Relaxed point defects in InAsO4 (I-4)

Each is one defect in a periodic cell, named by the atoms that it adds and removes. Nearby atoms may have rearranged, and its site needn't be the most stable one. Unless it was free, the lattice is the bulk crystal's, which may come from another functional.

One O vacancy (As15In15O59), relaxed in HSE06:
89
Lattice="11.0082 5.5041 0 5.5041 -11.0082 0 -8.2561 2.752 -11.7747" pbc="T T T"
In 2.764 -2.781 -11.754
In -2.711 2.708 -11.769
In -2.771 -2.879 -11.737
In 2.749 2.78 -11.742
In 8.187 -2.529 -11.609
O -3.56 -4.513 -10.825
O -3.482 1.094 -10.803
O 3.484 4.418 -10.787
O 2.037 -4.387 -10.743
O -2.011 -1.302 -10.7
O 3.511 -1.18 -10.748
O 2.016 1.201 -10.692
O -1.932 4.275 -10.735
O 1.992 6.8 -10.68
As -2.816 -5.845 -10.075
As 2.817 -5.549 -9.814
As -2.74 -0.062 -9.835
As 2.788 0.004 -9.801
As 2.77 5.587 -9.818
O -1.367 -5.213 -9.457
O -1.542 0.727 -8.961
O 1.667 -6.313 -8.861
O 3.995 -4.756 -8.918
O -3.918 -0.761 -8.866
O 1.623 -0.747 -8.853
O 3.999 0.746 -8.907
O 1.627 4.814 -8.861
O 3.985 6.318 -8.916
O 7.18 -0.799 -8.793
In -0.025 -5.588 -7.988
In 0.012 0.004 -7.87
In 5.574 0.001 -7.859
In 5.542 -5.478 -7.818
In 5.516 5.514 -7.843
O 0.613 -3.946 -6.982
O 4.764 -7.065 -6.819
O -0.798 -1.557 -6.848
O 10.236 -1.584 -6.842
O 4.772 -1.536 -6.787
O -4.744 1.581 -6.797
O 0.742 1.571 -6.805
O 6.274 1.593 -6.802
O 4.742 3.939 -6.819
O 6.249 -3.915 -6.735
As -0.06 -2.787 -5.974
As 10.984 -2.747 -5.89
As -0.014 2.753 -5.884
As 5.487 2.758 -5.887
As 5.484 -2.719 -5.836
O 1.16 -2.085 -5.06
O 9.793 -3.511 -4.989
O -1.213 2.007 -4.978
O 4.295 1.991 -4.986
O 9.778 1.976 -5.028
O 1.134 -7.489 -4.943
O 6.664 -7.514 -4.941
O 4.28 -3.455 -4.928
O 6.653 -1.983 -4.882
O 6.644 3.513 -4.932
In 2.716 -8.261 -3.927
In 2.68 -2.754 -3.894
In 8.247 -2.769 -3.898
In 8.241 2.743 -3.938
In 2.746 2.75 -3.914
O 3.471 -6.697 -2.876
O 9.02 -6.685 -2.885
O 12.983 -4.358 -2.919
O 9.046 -1.189 -2.897
O 7.513 1.158 -2.899
O 9.01 4.309 -2.9
O 1.976 -4.331 -2.829
O 7.502 -4.337 -2.845
O 1.983 1.224 -2.807
O 3.335 -1.214 -2.746
As 13.765 -5.511 -1.981
As 8.277 -0.016 -1.974
As 2.741 -5.522 -1.924
As 8.249 -5.533 -1.936
As 2.716 0.057 -1.849
O 14.948 -4.715 -1.096
O 7.101 -0.793 -1.062
O 7.065 -6.324 -1.046
O 12.61 -6.259 -1.019
O 3.941 -4.8 -1.002
O 9.416 -4.794 -0.982
O 12.572 -0.765 -0.989
O 3.994 0.775 -1.029
O 9.437 0.751 -1.036
O 1.566 -0.526 -0.774
